Relaxed structures: LiCd2InTe4

In LiCd2InTe4, every In atom was replaced by Sc or Ga. Each began in the structure of LiCd2InTe4, and the atoms and the lattice relaxed within its symmetry.

LiCd2InTe4 (I-42m), relaxed in PBEsol (VASP):
{"group": "I-42m", "cell": {"a": 6.459, "c": 12.783}, "sites": [["Cd", "4d", 0, 0.5, 0.25], ["In", "2b", 0, 0, 0.5], ["Li", "2a", 0, 0, 0], ["Te", "8i", 0.2452, 0.2452, 0.8783]]}

LiCd2InTe4 (I-42m), relaxed in PBEsol+D3(BJ) (GPAW):
{"group": "I-42m", "cell": {"a": 6.342, "c": 12.585}, "sites": [["Cd", "4d", 0, 0.5, 0.25], ["In", "2b", 0, 0, 0.5], ["Li", "2a", 0, 0, 0], ["Te", "8i", 0.2428, 0.2428, 0.8788]]}

LiCd2InTe4 (I-42m), relaxed in r2SCAN (GPAW):
{"group": "I-42m", "cell": {"a": 6.514, "c": 12.853}, "sites": [["Cd", "4d", 0, 0.5, 0.25], ["In", "2b", 0, 0, 0.5], ["Li", "2a", 0, 0, 0], ["Te", "8i", 0.2475, 0.2475, 0.8781]]}

LiCd2ScTe4 (I-42m), relaxed in r2SCAN (GPAW):
{"group": "I-42m", "cell": {"a": 6.521, "c": 12.89}, "sites": [["Cd", "4d", 0, 0.5, 0.25], ["Li", "2a", 0, 0, 0], ["Sc", "2b", 0, 0, 0.5], ["Te", "8i", 0.2494, 0.2494, 0.8785]]}

LiCd2GaTe4 (I-42m), relaxed in PBEsol+D3(BJ) (GPAW):
{"group": "I-42m", "cell": {"a": 6.312, "c": 12.17}, "sites": [["Cd", "4d", 0, 0.5, 0.25], ["Ga", "2b", 0, 0, 0.5], ["Li", "2a", 0, 0, 0], ["Te", "8i", 0.245, 0.245, 0.3839]]}

LiCd2GaTe4 (I-42m), held on the lattice of LiCd2InTe4, relaxed in PBEsol (VASP):
{"group": "I-42m", "cell": {"a": 6.459, "c": 12.783}, "sites": [["Cd", "4d", 0, 0.5, 0.25], ["Ga", "2b", 0, 0, 0.5], ["Li", "2a", 0, 0, 0], ["Te", "8i", 0.2399, 0.2399, 0.3824]]}

LiCd2GaTe4 (I-42m), held on the lattice of LiCd2InTe4, relaxed in r2SCAN (GPAW):
{"group": "I-42m", "cell": {"a": 6.514, "c": 12.855}, "sites": [["Cd", "4d", 0, 0.5, 0.25], ["Ga", "2b", 0, 0, 0.5], ["Li", "2a", 0, 0, 0], ["Te", "8i", 0.2375, 0.2375, 0.3823]]}
